Relaxed structures: P6/mmm NbAu2(10-10) on Cmcm Al2TiO5(010)

8 cells of NbAu2(10-10) on 3 of Al2TiO5(010), with [1-219] along [001]; the film is strained by +2.5% and −0.4% in the plane and −0.7% along its normal. The learned potential PET-MAD placed the film on the substrate, for up to three pairs of terminations. DFT then relaxed up to 6 Å on each side of the interface, with the rest of the substrate held and the rest of the film rigid, and the same atoms of each slab alone.

The interface (48 Al, 48 Au, 24 Nb, 120 O and 24 Ti atoms), relaxed in r2SCAN+rVV10:
264
Lattice="0 9.6411 0 -10.7704 0 0 0 0 43.2" pbc="T T F"
O -7.181 0.972 6.677
O -3.591 0.972 6.677
O -0.001 0.972 6.677
O -7.184 3.851 6.674
O -3.594 3.851 6.674
O -0.004 3.851 6.674
Ti -7.182 2.413 7.699
Ti -3.592 2.413 7.699
Ti -0.002 2.413 7.699
Al -7.181 5.256 7.751
Al -3.591 5.256 7.751
Al -0.001 5.256 7.751
Al -7.181 9.207 7.754
Al -3.59 9.207 7.754
Al 0 9.207 7.754
O -8.976 5.519 7.944
O -5.386 5.519 7.944
O -1.796 5.519 7.944
O -8.976 8.951 7.949
O -5.386 8.951 7.949
O -1.796 8.951 7.949
O -7.181 7.234 8.399
O -3.591 7.234 8.399
O -0.001 7.234 8.399
O -8.977 2.412 8.636
O -5.386 2.412 8.636
O -1.796 2.412 8.636
Ti -8.976 7.231 9.219
Ti -5.386 7.231 9.219
Ti -1.796 7.231 9.219
O -7.182 0.617 9.261
O -3.592 0.617 9.261
O -0.002 0.617 9.261
O -7.182 4.205 9.258
O -3.592 4.205 9.258
O -0.002 4.205 9.258
Al -8.977 0.648 9.63
Al -5.387 0.648 9.63
Al -1.797 0.648 9.63
Al -8.977 4.171 9.63
Al -5.387 4.171 9.63
Al -1.797 4.171 9.63
O -8.976 5.931 10.491
O -5.386 5.931 10.491
O -1.796 5.931 10.491
O -8.977 8.529 10.493
O -5.387 8.529 10.493
O -1.797 8.529 10.493
O -8.976 1.138 11.365
O -5.386 1.138 11.365
O -1.796 1.138 11.365
O -8.976 3.681 11.364
O -5.386 3.681 11.364
O -1.796 3.681 11.364
Al -8.975 5.361 12.239
Al -5.385 5.361 12.239
Al -1.795 5.361 12.239
Al -8.975 9.101 12.239
Al -5.385 9.101 12.239
Al -1.795 9.101 12.239
Ti -8.975 2.41 12.655
Ti -5.385 2.41 12.655
Ti -1.795 2.41 12.655
O -7.18 5.46 12.676
O -3.59 5.46 12.676
O 0 5.46 12.676
O -7.18 9.002 12.676
O -3.59 9.002 12.676
O 0 9.002 12.676
O -8.975 7.231 13.118
O -5.385 7.231 13.118
O -1.795 7.231 13.118
O -7.18 2.41 13.405
O -3.59 2.41 13.405
O 0 2.41 13.405
O -8.975 0.639 13.847
O -5.385 0.639 13.847
O -1.795 0.639 13.847
O -8.975 4.182 13.847
O -5.385 4.182 13.847
O -1.795 4.182 13.847
Ti -7.18 7.231 13.868
Ti -3.59 7.231 13.868
Ti 0 7.231 13.868
Al -7.18 0.54 14.284
Al -3.59 0.54 14.284
Al 0 0.54 14.284
Al -7.18 4.28 14.284
Al -3.59 4.28 14.284
Al 0 4.28 14.284
O -7.18 5.948 15.178
O -3.59 5.948 15.178
O 0 5.948 15.178
O -7.18 8.514 15.178
O -3.59 8.514 15.178
O 0 8.514 15.178
O -7.18 1.127 16.008
O -3.59 1.127 16.008
O 0 1.127 16.008
O -7.18 3.693 16.008
O -3.59 3.693 16.008
O 0 3.693 16.008
Al -7.18 5.361 16.903
Al -3.59 5.361 16.903
Al 0 5.361 16.903
Al -7.18 9.101 16.903
Al -3.59 9.101 16.903
Al 0 9.101 16.903
Ti -7.18 2.41 17.319
Ti -3.59 2.41 17.319
Ti 0 2.41 17.319
O -8.975 5.46 17.34
O -5.385 5.46 17.34
O -1.795 5.46 17.34
O -8.975 9.002 17.34
O -5.385 9.002 17.34
O -1.795 9.002 17.34
O -7.18 7.231 17.781
O -3.59 7.231 17.781
O 0 7.231 17.781
O -8.975 2.41 18.069
O -5.385 2.41 18.069
O -1.795 2.41 18.069
O -7.18 0.639 18.51
O -3.59 0.639 18.51
O 0 0.639 18.51
O -7.18 4.182 18.51
O -3.59 4.182 18.51
O 0 4.182 18.51
Ti -8.975 7.231 18.531
Ti -5.385 7.231 18.531
Ti -1.795 7.231 18.531
Al -8.975 0.54 18.947
Al -5.385 0.54 18.947
Al -1.795 0.54 18.947
Al -8.975 4.28 18.947
Al -5.385 4.28 18.947
Al -1.795 4.28 18.947
O -5.328 5.949 19.828
O -9.03 5.958 19.839
O -1.802 5.959 19.845
O -1.799 8.517 19.828
O -8.99 8.507 19.859
O -5.372 8.506 19.853
O -5.455 3.686 20.646
O -9.052 1.099 20.689
O -5.378 1.114 20.666
O -1.741 1.12 20.705
O -8.884 3.724 20.678
O -1.813 3.707 20.674
Al -5.416 5.329 21.538
Al -1.802 9.082 21.518
Al -8.917 5.404 21.584
Al -1.853 5.353 21.579
Al -9.016 9.07 21.602
Al -5.343 9.111 21.592
O -7.143 5.804 21.843
Ti -8.967 2.419 21.926
Ti -5.443 2.405 21.95
Ti -1.76 2.441 22.002
O -10.757 5.409 22.03
O -3.657 5.408 22.041
O -7.2 9.025 22.032
O -3.515 9.117 22.05
O -0.069 8.944 22.069
O -1.848 7.141 22.401
O -9.02 7.264 22.516
O -5.321 7.427 22.521
O -7.224 2.197 22.604
O -3.627 2.43 22.656
O -10.708 2.604 22.65
O -5.563 4.163 23.098
Ti -0.064 7.141 23.146
Ti -7.134 7.259 23.126
O -9.074 0.571 23.244
O -5.377 0.626 23.209
O -1.828 4.17 23.227
O -8.791 4.3 23.193
O -1.715 0.856 23.33
Ti -3.585 7.263 23.315
Al -7.191 0.589 23.585
Al -3.576 0.662 23.585
Al -10.722 4.231 23.591
Al -3.665 4.242 23.606
Al -0.034 0.347 23.738
Al -7.169 4.254 24.035
O -3.917 5.915 24.517
O -0.338 8.391 24.54
O -0.154 5.863 24.558
O -6.813 6.011 24.556
O -7.282 8.621 24.603
O -3.273 8.666 24.551
Au -6.676 2.477 25.734
Nb -5.004 4.98 26.076
Nb -2.728 0.103 26.236
Nb -1.143 7.483 26.25
Nb -8.016 0.059 26.322
Nb -9.467 2.637 26.261
Nb -3.913 2.664 26.293
Nb -6.728 7.35 26.25
Nb -10.623 4.92 26.351
Au -10.662 0.211 27.222
Au -5.391 0.329 27.22
Au -1.281 2.576 27.241
Au -7.886 4.821 27.242
Au -2.556 5.053 27.315
Au -9.302 7.349 27.304
Au -3.982 7.474 27.336
Au -8.549 1.414 28.705
Au -3.288 1.372 28.749
Au -4.675 3.761 28.706
Au -5.968 6.16 28.715
Au -1.878 8.631 28.737
Au -9.959 3.755 28.776
Au -0.556 6.22 28.773
Au -7.276 8.602 28.761
Nb -5.952 1.399 30.007
Nb -0.553 1.387 30.01
Nb -7.271 3.787 30.019
Nb -1.908 3.801 30.006
Nb -8.626 6.204 30.024
Nb -3.264 6.202 30.019
Nb -9.98 8.626 30.016
Nb -4.606 8.632 30.008
Au -8.638 1.395 31.411
Au -3.253 1.395 31.411
Au -9.984 3.805 31.411
Au -4.599 3.805 31.411
Au -5.946 6.216 31.411
Au -0.56 6.216 31.411
Au -7.292 8.626 31.411
Au -1.907 8.626 31.411
Au -10.654 0.184 32.665
Au -5.269 0.184 32.665
Au -6.615 2.595 32.665
Au -1.23 2.595 32.665
Au -7.962 5.005 32.665
Au -2.576 5.005 32.665
Au -9.308 7.415 32.665
Au -3.923 7.415 32.665
Nb -7.954 0.191 34.059
Nb -2.569 0.191 34.059
Nb -9.3 2.601 34.059
Nb -3.915 2.601 34.059
Nb -10.647 5.011 34.059
Nb -5.261 5.011 34.059
Nb -6.608 7.421 34.059
Nb -1.222 7.421 34.059
Au -10.655 0.188 35.332
Au -5.27 0.188 35.332
Au -6.616 2.599 35.332
Au -1.231 2.599 35.332
Au -7.962 5.009 35.332
Au -2.577 5.009 35.332
Au -9.309 7.419 35.332
Au -3.923 7.419 35.332
Au -8.638 1.395 36.663
Au -3.253 1.395 36.663
Au -9.984 3.805 36.663
Au -4.599 3.805 36.663
Au -5.945 6.215 36.663
Au -0.56 6.215 36.663
Au -7.292 8.626 36.663
Au -1.906 8.626 36.663

The strained slab of P6/mmm NbAu2(10-10) alone (48 Au and 24 Nb atoms), relaxed in r2SCAN+rVV10:
72
Lattice="0 9.6411 0 -10.7704 0 0 0 0 24" pbc="T T F"
Nb -8.121 0.297 6.801
Nb -2.75 0.326 6.804
Nb -9.485 2.744 6.807
Nb -4.092 2.73 6.8
Nb -5.434 5.128 6.807
Nb -0.054 5.137 6.8
Nb -1.397 7.543 6.804
Nb -6.796 7.57 6.8
Au -5.437 0.32 7.677
Au -0.053 0.32 7.662
Au -6.788 2.727 7.663
Au -1.4 2.729 7.675
Au -8.129 5.142 7.668
Au -2.747 5.139 7.675
Au -9.48 7.549 7.677
Au -4.093 7.548 7.661
Au -8.806 1.525 9.233
Au -3.419 1.525 9.237
Au -10.149 3.936 9.238
Au -4.77 3.933 9.237
Au -6.11 6.346 9.233
Au -0.729 6.345 9.237
Au -7.459 8.756 9.24
Au -2.074 8.756 9.234
Nb -6.112 1.523 10.497
Nb -0.728 1.527 10.497
Nb -7.46 3.936 10.498
Nb -2.074 3.935 10.495
Nb -8.805 6.346 10.496
Nb -3.419 6.342 10.497
Nb -10.151 8.754 10.497
Nb -4.767 8.758 10.497
Au -8.808 1.529 11.901
Au -3.423 1.529 11.901
Au -10.154 3.94 11.901
Au -4.769 3.94 11.901
Au -6.115 6.35 11.901
Au -0.73 6.35 11.901
Au -7.462 8.76 11.901
Au -2.077 8.76 11.901
Au -5.439 0.319 13.155
Au -0.054 0.319 13.155
Au -6.785 2.729 13.155
Au -1.4 2.729 13.155
Au -8.132 5.139 13.155
Au -2.746 5.139 13.155
Au -9.478 7.549 13.155
Au -4.093 7.549 13.155
Nb -8.124 0.325 14.549
Nb -2.739 0.325 14.549
Nb -9.47 2.735 14.549
Nb -4.085 2.735 14.549
Nb -5.431 5.145 14.549
Nb -0.046 5.145 14.549
Nb -6.778 7.556 14.549
Nb -1.392 7.556 14.549
Au -5.439 0.323 15.822
Au -0.054 0.323 15.822
Au -6.786 2.733 15.822
Au -1.401 2.733 15.822
Au -8.132 5.143 15.822
Au -2.747 5.143 15.822
Au -9.478 7.553 15.822
Au -4.093 7.553 15.822
Au -8.808 1.529 17.153
Au -3.423 1.529 17.153
Au -10.154 3.939 17.153
Au -4.769 3.939 17.153
Au -6.115 6.349 17.153
Au -0.73 6.349 17.153
Au -7.462 8.76 17.153
Au -2.076 8.76 17.153

The interface (48 Al, 48 Au, 24 Nb, 120 O and 24 Ti atoms), relaxed in r2SCAN+rVV10:
264
Lattice="0 9.6411 0 -10.7704 0 0 0 0 44.8" pbc="T T F"
O -7.181 0.972 7.263
O -3.591 0.972 7.263
O -0.001 0.972 7.263
O -7.184 3.851 7.26
O -3.594 3.851 7.26
O -0.004 3.851 7.26
Ti -7.182 2.413 8.285
Ti -3.592 2.413 8.285
Ti -0.002 2.413 8.285
Al -7.181 5.256 8.337
Al -3.591 5.256 8.337
Al -0.001 5.256 8.337
Al -7.181 9.207 8.341
Al -3.59 9.207 8.341
Al 0 9.207 8.341
O -8.976 5.519 8.531
O -5.386 5.519 8.531
O -1.796 5.519 8.531
O -8.976 8.951 8.535
O -5.386 8.951 8.535
O -1.796 8.951 8.535
O -7.181 7.234 8.985
O -3.591 7.234 8.985
O -0.001 7.234 8.985
O -8.977 2.412 9.222
O -5.386 2.412 9.222
O -1.796 2.412 9.222
O -7.182 0.617 9.847
O -3.592 0.617 9.847
O -0.002 0.617 9.847
O -7.182 4.205 9.844
O -3.592 4.205 9.844
O -0.002 4.205 9.844
Ti -8.976 7.231 9.805
Ti -5.386 7.231 9.805
Ti -1.796 7.231 9.805
Al -8.977 0.648 10.216
Al -5.387 0.648 10.216
Al -1.797 0.648 10.216
Al -8.977 4.171 10.216
Al -5.387 4.171 10.216
Al -1.797 4.171 10.216
O -8.976 5.931 11.077
O -5.386 5.931 11.077
O -1.796 5.931 11.077
O -8.977 8.529 11.079
O -5.387 8.529 11.079
O -1.797 8.529 11.079
O -8.976 1.138 11.951
O -5.386 1.138 11.951
O -1.796 1.138 11.951
O -8.976 3.681 11.951
O -5.386 3.681 11.951
O -1.796 3.681 11.951
Al -8.975 5.361 12.825
Al -5.385 5.361 12.825
Al -1.795 5.361 12.825
Al -8.975 9.101 12.825
Al -5.385 9.101 12.825
Al -1.795 9.101 12.825
Ti -8.975 2.41 13.241
Ti -5.385 2.41 13.241
Ti -1.795 2.41 13.241
O -7.18 5.46 13.262
O -3.59 5.46 13.262
O 0 5.46 13.262
O -7.18 9.002 13.262
O -3.59 9.002 13.262
O 0 9.002 13.262
O -8.975 7.231 13.704
O -5.385 7.231 13.704
O -1.795 7.231 13.704
O -7.18 2.41 13.991
O -3.59 2.41 13.991
O 0 2.41 13.991
O -8.975 0.639 14.433
O -5.385 0.639 14.433
O -1.795 0.639 14.433
O -8.975 4.182 14.433
O -5.385 4.182 14.433
O -1.795 4.182 14.433
Ti -7.18 7.231 14.454
Ti -3.59 7.231 14.454
Ti 0 7.231 14.454
Al -7.18 0.54 14.87
Al -3.59 0.54 14.87
Al 0 0.54 14.87
Al -7.18 4.28 14.87
Al -3.59 4.28 14.87
Al 0 4.28 14.87
O -7.18 5.948 15.764
O -3.59 5.948 15.764
O 0 5.948 15.764
O -7.18 8.514 15.764
O -3.59 8.514 15.764
O 0 8.514 15.764
O -7.18 1.127 16.595
O -3.59 1.127 16.595
O 0 1.127 16.595
O -7.18 3.693 16.595
O -3.59 3.693 16.595
O 0 3.693 16.595
Al -7.18 5.361 17.489
Al -3.59 5.361 17.489
Al 0 5.361 17.489
Al -7.18 9.101 17.489
Al -3.59 9.101 17.489
Al 0 9.101 17.489
Ti -7.18 2.41 17.905
Ti -3.59 2.41 17.905
Ti 0 2.41 17.905
O -8.975 5.46 17.926
O -5.385 5.46 17.926
O -1.795 5.46 17.926
O -8.975 9.002 17.926
O -5.385 9.002 17.926
O -1.795 9.002 17.926
O -7.18 7.231 18.368
O -3.59 7.231 18.368
O 0 7.231 18.368
O -8.975 2.41 18.655
O -5.385 2.41 18.655
O -1.795 2.41 18.655
O -7.18 0.639 19.097
O -3.59 0.639 19.097
O 0 0.639 19.097
O -7.18 4.182 19.097
O -3.59 4.182 19.097
O 0 4.182 19.097
Ti -8.975 7.231 19.118
Ti -5.385 7.231 19.118
Ti -1.795 7.231 19.118
Al -8.975 0.54 19.533
Al -5.385 0.54 19.533
Al -1.795 0.54 19.533
Al -8.975 4.28 19.533
Al -5.385 4.28 19.533
Al -1.795 4.28 19.533
O -8.999 5.95 20.42
O -5.372 5.952 20.408
O -1.803 5.952 20.432
O -9.003 8.505 20.429
O -5.379 8.508 20.418
O -1.776 8.506 20.436
O -5.375 1.132 21.238
O -9.016 1.11 21.268
O -1.779 1.117 21.29
O -9.04 3.693 21.262
O -5.374 3.709 21.261
O -1.769 3.698 21.285
Al -9.022 5.384 22.144
Al -5.39 5.403 22.118
Al -5.367 9.087 22.138
Al -1.789 5.383 22.166
Al -8.995 9.07 22.164
Al -1.812 9.072 22.179
Ti -5.382 2.405 22.534
O -7.199 5.407 22.493
O -7.179 9.022 22.539
Ti -9.029 2.403 22.552
Ti -1.776 2.404 22.586
O -3.6 5.405 22.582
O -0.018 5.465 22.628
O -3.587 9.043 22.574
O -0.023 9.016 22.677
O -8.989 7.239 23.047
O -5.384 7.192 23
O -1.824 7.209 23.12
O -7.206 2.443 23.224
O -3.588 2.447 23.308
O -0.008 2.383 23.373
O -5.401 0.677 23.723
O -8.972 0.636 23.799
O -5.405 4.111 23.816
O -8.997 4.156 23.782
O -1.798 4.162 23.833
Ti -7.178 7.241 23.781
O -1.81 0.674 23.869
Ti -3.63 7.159 23.9
Ti -0.011 7.235 23.895
Al -7.209 4.3 24.023
Al -3.605 4.296 24.115
Al -7.172 0.529 24.157
Al -3.617 0.555 24.202
Al -0.012 0.497 24.274
Al 0.001 4.3 24.277
O -7.153 5.843 24.948
O -7.144 8.568 25.01
O -3.771 8.559 25.008
O -3.658 5.803 25.146
O -10.688 5.932 25.131
O -0.08 8.553 25.259
Au -6.616 2.383 26.14
Au -9.422 1.228 26.7
Au -4.026 1.564 26.669
Au -0.17 3.465 26.769
Au -1.517 5.96 26.828
Au -8.156 8.211 26.927
Au -6.636 5.718 27.008
Au -2.914 8.543 26.964
Nb -0.145 8.621 27.462
Nb -1.38 1.102 28.076
Nb -4.04 5.932 28.056
Nb -2.711 3.446 28.178
Nb -8.341 3.536 28.2
Nb -9.602 5.693 28.161
Nb -6.886 0.871 28.286
Nb -5.526 8.192 28.326
Au -5.511 3.414 28.91
Au -4.182 1.006 29.391
Au -9.516 1.025 29.469
Au -0.142 3.411 29.521
Au -1.534 5.783 29.54
Au -8.247 8.22 29.541
Au -2.774 8.238 29.536
Au -6.851 5.787 29.569
Au -7.412 2.286 30.734
Au -3.658 4.519 30.714
Au -2.189 2.199 30.782
Au -8.901 4.621 30.812
Au -10.283 7.03 30.77
Au -4.807 7.004 30.798
Au -6.162 9.443 30.813
Au -0.769 9.48 30.768
Nb -10.232 2.211 32.124
Nb -4.847 2.211 32.124
Nb -6.193 4.621 32.124
Nb -0.808 4.621 32.124
Nb -7.539 7.031 32.124
Nb -2.154 7.031 32.124
Nb -8.886 9.441 32.124
Nb -3.5 9.441 32.124
Au -7.54 2.209 33.459
Au -2.155 2.209 33.459
Au -8.886 4.619 33.459
Au -3.501 4.619 33.459
Au -10.233 7.029 33.459
Au -4.848 7.029 33.459
Au -6.194 9.44 33.459
Au -0.809 9.44 33.459
Au -9.562 1.004 34.742
Au -4.176 1.004 34.742
Au -5.523 3.414 34.742
Au -0.138 3.414 34.742
Au -6.869 5.825 34.742
Au -1.484 5.825 34.742
Au -8.215 8.235 34.742
Au -2.83 8.235 34.742
Nb -6.869 0.996 36.09
Nb -1.484 0.996 36.09
Nb -8.215 3.406 36.09
Nb -2.83 3.406 36.09
Nb -9.562 5.817 36.09
Nb -4.177 5.817 36.09
Nb -5.523 8.227 36.09
Nb -0.138 8.227 36.09
Au -9.566 1.002 37.442
Au -4.181 1.002 37.442
Au -5.527 3.412 37.442
Au -0.142 3.412 37.442
Au -6.873 5.823 37.442
Au -1.488 5.823 37.442
Au -8.22 8.233 37.442
Au -2.834 8.233 37.442

The strained slab of P6/mmm NbAu2(10-10) alone (48 Au and 24 Nb atoms), relaxed in r2SCAN+rVV10:
72
Lattice="0 9.6411 0 -10.7704 0 0 0 0 24" pbc="T T F"
Au -9.844 0.909 6.65
Au -4.458 0.909 6.65
Au -5.805 3.319 6.65
Au -0.419 3.319 6.65
Au -7.151 5.729 6.65
Au -1.766 5.729 6.65
Au -8.497 8.14 6.65
Au -3.112 8.14 6.65
Nb -7.149 0.906 8.049
Nb -1.764 0.906 8.049
Nb -8.496 3.317 8.049
Nb -3.111 3.317 8.049
Nb -9.842 5.727 8.049
Nb -4.457 5.727 8.049
Nb -5.803 8.137 8.049
Nb -0.418 8.137 8.049
Au -9.842 0.907 9.35
Au -4.457 0.907 9.35
Au -5.803 3.317 9.35
Au -0.418 3.317 9.35
Au -7.15 5.728 9.35
Au -1.764 5.728 9.35
Au -8.496 8.138 9.35
Au -3.111 8.138 9.35
Au -7.823 2.112 10.662
Au -2.438 2.112 10.662
Au -9.169 4.522 10.662
Au -3.784 4.522 10.662
Au -10.515 6.932 10.662
Au -5.13 6.932 10.662
Au -6.476 9.343 10.662
Au -1.091 9.343 10.662
Nb -10.515 2.112 12.002
Nb -5.13 2.112 12.002
Nb -6.477 4.523 12.002
Nb -1.091 4.523 12.002
Nb -7.823 6.933 12.002
Nb -2.438 6.933 12.002
Nb -9.169 9.343 12.002
Nb -3.784 9.343 12.002
Au -7.824 2.11 13.337
Au -2.439 2.11 13.337
Au -9.17 4.521 13.337
Au -3.785 4.521 13.337
Au -10.516 6.931 13.337
Au -5.131 6.931 13.337
Au -6.477 9.341 13.337
Au -1.092 9.341 13.337
Au -9.845 0.906 14.62
Au -4.46 0.906 14.62
Au -5.806 3.316 14.62
Au -0.421 3.316 14.62
Au -7.153 5.726 14.62
Au -1.767 5.726 14.62
Au -8.499 8.137 14.62
Au -3.114 8.137 14.62
Nb -7.153 0.898 15.968
Nb -1.768 0.898 15.968
Nb -8.499 3.308 15.968
Nb -3.114 3.308 15.968
Nb -9.845 5.718 15.968
Nb -4.46 5.718 15.968
Nb -5.806 8.129 15.968
Nb -0.421 8.129 15.968
Au -9.85 0.904 17.32
Au -4.464 0.904 17.32
Au -5.811 3.314 17.32
Au -0.425 3.314 17.32
Au -7.157 5.724 17.32
Au -1.772 5.724 17.32
Au -8.503 8.135 17.32
Au -3.118 8.135 17.32

The interface (48 Al, 48 Au, 24 Nb, 120 O and 24 Ti atoms), relaxed in r2SCAN+rVV10:
264
Lattice="0 9.6411 0 -10.7704 0 0 0 0 43.2" pbc="T T F"
O -7.181 0.972 6.664
O -3.591 0.972 6.664
O -0.001 0.972 6.664
O -7.184 3.851 6.661
O -3.594 3.851 6.661
O -0.004 3.851 6.661
Ti -7.182 2.413 7.686
Ti -3.592 2.413 7.686
Ti -0.002 2.413 7.686
Al -7.181 5.256 7.738
Al -3.591 5.256 7.738
Al -0.001 5.256 7.738
Al -7.181 9.207 7.741
Al -3.59 9.207 7.741
Al 0 9.207 7.741
O -8.976 5.519 7.931
O -5.386 5.519 7.931
O -1.796 5.519 7.931
O -8.976 8.951 7.936
O -5.386 8.951 7.936
O -1.796 8.951 7.936
O -7.181 7.234 8.386
O -3.591 7.234 8.386
O -0.001 7.234 8.386
O -8.977 2.412 8.623
O -5.386 2.412 8.623
O -1.796 2.412 8.623
O -7.182 0.617 9.248
O -3.592 0.617 9.248
O -0.002 0.617 9.248
O -7.182 4.205 9.245
O -3.592 4.205 9.245
O -0.002 4.205 9.245
Ti -8.976 7.231 9.206
Ti -5.386 7.231 9.206
Ti -1.796 7.231 9.206
Al -8.977 0.648 9.617
Al -5.387 0.648 9.617
Al -1.797 0.648 9.617
Al -8.977 4.171 9.617
Al -5.387 4.171 9.617
Al -1.797 4.171 9.617
O -8.976 5.931 10.478
O -5.386 5.931 10.478
O -1.796 5.931 10.478
O -8.977 8.529 10.48
O -5.387 8.529 10.48
O -1.797 8.529 10.48
O -8.976 1.138 11.352
O -5.386 1.138 11.352
O -1.796 1.138 11.352
O -8.976 3.681 11.351
O -5.386 3.681 11.351
O -1.796 3.681 11.351
Al -8.975 5.361 12.226
Al -5.385 5.361 12.226
Al -1.795 5.361 12.226
Al -8.975 9.101 12.226
Al -5.385 9.101 12.226
Al -1.795 9.101 12.226
Ti -8.975 2.41 12.642
Ti -5.385 2.41 12.642
Ti -1.795 2.41 12.642
O -7.18 5.46 12.663
O -3.59 5.46 12.663
O 0 5.46 12.663
O -7.18 9.002 12.663
O -3.59 9.002 12.663
O 0 9.002 12.663
O -8.975 7.231 13.105
O -5.385 7.231 13.105
O -1.795 7.231 13.105
O -7.18 2.41 13.392
O -3.59 2.41 13.392
O 0 2.41 13.392
O -8.975 0.639 13.834
O -5.385 0.639 13.834
O -1.795 0.639 13.834
O -8.975 4.182 13.834
O -5.385 4.182 13.834
O -1.795 4.182 13.834
Ti -7.18 7.231 13.855
Ti -3.59 7.231 13.855
Ti 0 7.231 13.855
Al -7.18 0.54 14.271
Al -3.59 0.54 14.271
Al 0 0.54 14.271
Al -7.18 4.28 14.271
Al -3.59 4.28 14.271
Al 0 4.28 14.271
O -7.18 5.948 15.165
O -3.59 5.948 15.165
O 0 5.948 15.165
O -7.18 8.514 15.165
O -3.59 8.514 15.165
O 0 8.514 15.165
O -7.18 1.127 15.995
O -3.59 1.127 15.995
O 0 1.127 15.995
O -7.18 3.693 15.995
O -3.59 3.693 15.995
O 0 3.693 15.995
Al -7.18 5.361 16.89
Al -3.59 5.361 16.89
Al 0 5.361 16.89
Al -7.18 9.101 16.89
Al -3.59 9.101 16.89
Al 0 9.101 16.89
Ti -7.18 2.41 17.306
Ti -3.59 2.41 17.306
Ti 0 2.41 17.306
O -8.975 5.46 17.327
O -5.385 5.46 17.327
O -1.795 5.46 17.327
O -8.975 9.002 17.327
O -5.385 9.002 17.327
O -1.795 9.002 17.327
O -7.18 7.231 17.768
O -3.59 7.231 17.768
O 0 7.231 17.768
O -8.975 2.41 18.056
O -5.385 2.41 18.056
O -1.795 2.41 18.056
O -7.18 0.639 18.497
O -3.59 0.639 18.497
O 0 0.639 18.497
O -7.18 4.182 18.497
O -3.59 4.182 18.497
O 0 4.182 18.497
Ti -8.975 7.231 18.518
Ti -5.385 7.231 18.518
Ti -1.795 7.231 18.518
Al -8.975 0.54 18.934
Al -5.385 0.54 18.934
Al -1.795 0.54 18.934
Al -8.975 4.28 18.934
Al -5.385 4.28 18.934
Al -1.795 4.28 18.934
O -8.973 5.953 19.817
O -5.387 5.954 19.821
O -1.798 5.954 19.823
O -8.974 8.509 19.822
O -5.384 8.508 19.821
O -1.8 8.51 19.818
O -8.982 1.123 20.682
O -5.381 1.119 20.681
O -1.796 1.116 20.691
O -8.978 3.709 20.692
O -5.391 3.704 20.681
O -1.79 3.702 20.682
Al -8.969 5.431 21.531
Al -5.385 5.419 21.543
Al -1.808 5.418 21.543
Al -8.965 9.049 21.542
Al -5.388 9.044 21.542
Al -1.808 9.036 21.531
O -10.765 5.425 21.946
O -0.009 9.044 21.944
Ti -8.971 2.409 21.977
Ti -5.386 2.412 21.975
Ti -1.804 2.416 21.977
O -7.186 5.417 21.958
O -3.595 5.404 21.957
O -3.59 9.048 21.959
O -7.178 9.062 21.954
O -8.975 7.242 22.475
O -5.386 7.231 22.482
O -1.8 7.227 22.476
O -7.187 2.404 22.766
O -3.587 2.426 22.764
O -0.002 2.412 22.787
O -8.981 0.671 23.233
O -5.377 0.706 23.238
O -5.396 4.121 23.236
O -1.791 4.155 23.233
O -1.8 0.708 23.261
O -8.977 4.121 23.266
Ti -0.003 7.24 23.306
Ti -7.175 7.21 23.364
Ti -3.599 7.249 23.371
Al -7.174 0.493 23.497
Al -3.595 0.474 23.509
Al -0.004 0.488 23.465
Al -7.179 4.348 23.506
Al -3.599 4.332 23.499
Al 0 4.347 23.471
O -10.746 5.854 24.449
O -0.04 8.627 24.448
O -7.17 5.846 24.483
O -3.657 5.838 24.485
O -7.121 8.625 24.472
O -3.599 8.617 24.483
Au -2.102 1.342 26.429
Au -7.493 1.336 26.45
Au -8.807 3.732 26.46
Au -3.415 3.737 26.477
Au -10.209 6.114 26.648
Au -4.745 6.171 26.602
Au -6.199 8.53 26.595
Au -0.723 8.587 26.626
Au -4.803 1.339 27.367
Au -10.176 1.353 27.405
Au -6.12 3.733 27.412
Au -0.75 3.719 27.448
Au -7.494 6.119 27.545
Au -3.442 8.604 27.526
Au -2.104 6.152 27.59
Au -8.828 8.579 27.586
Nb -8.147 2.526 28.948
Nb -2.789 2.526 28.941
Nb -6.769 0.129 29.036
Nb -1.401 0.116 29.026
Nb -9.511 4.942 29.045
Nb -4.142 4.938 29.049
Nb -5.459 7.359 29.024
Nb -0.073 7.35 29.062
Au -4.109 0.132 30.147
Au -5.461 2.529 30.128
Au -0.077 2.526 30.117
Au -9.494 0.136 30.162
Au -6.809 4.93 30.151
Au -1.425 4.923 30.164
Au -8.149 7.351 30.168
Au -2.769 7.352 30.167
Au -7.481 1.327 31.538
Au -2.096 1.327 31.538
Au -8.827 3.737 31.538
Au -3.442 3.737 31.538
Au -10.173 6.147 31.538
Au -4.788 6.147 31.538
Au -6.134 8.557 31.538
Au -0.749 8.557 31.538
Nb -10.171 1.321 32.891
Nb -4.786 1.321 32.891
Nb -6.132 3.732 32.891
Nb -0.747 3.732 32.891
Nb -7.478 6.142 32.891
Nb -2.093 6.142 32.891
Nb -8.825 8.552 32.891
Nb -3.439 8.552 32.891
Au -7.477 1.321 34.182
Au -2.092 1.321 34.182
Au -8.824 3.731 34.182
Au -3.438 3.731 34.182
Au -10.17 6.141 34.182
Au -4.785 6.141 34.182
Au -6.131 8.551 34.182
Au -0.746 8.551 34.182
Au -9.495 0.115 35.818
Au -4.11 0.115 35.818
Au -5.456 2.526 35.818
Au -0.071 2.526 35.818
Au -6.803 4.936 35.818
Au -1.417 4.936 35.818
Au -8.149 7.346 35.818
Au -2.764 7.346 35.818
Nb -6.802 0.11 36.581
Nb -1.417 0.11 36.581
Nb -8.148 2.521 36.581
Nb -2.763 2.521 36.581
Nb -9.495 4.931 36.581
Nb -4.109 4.931 36.581
Nb -5.456 7.341 36.581
Nb -0.071 7.341 36.581
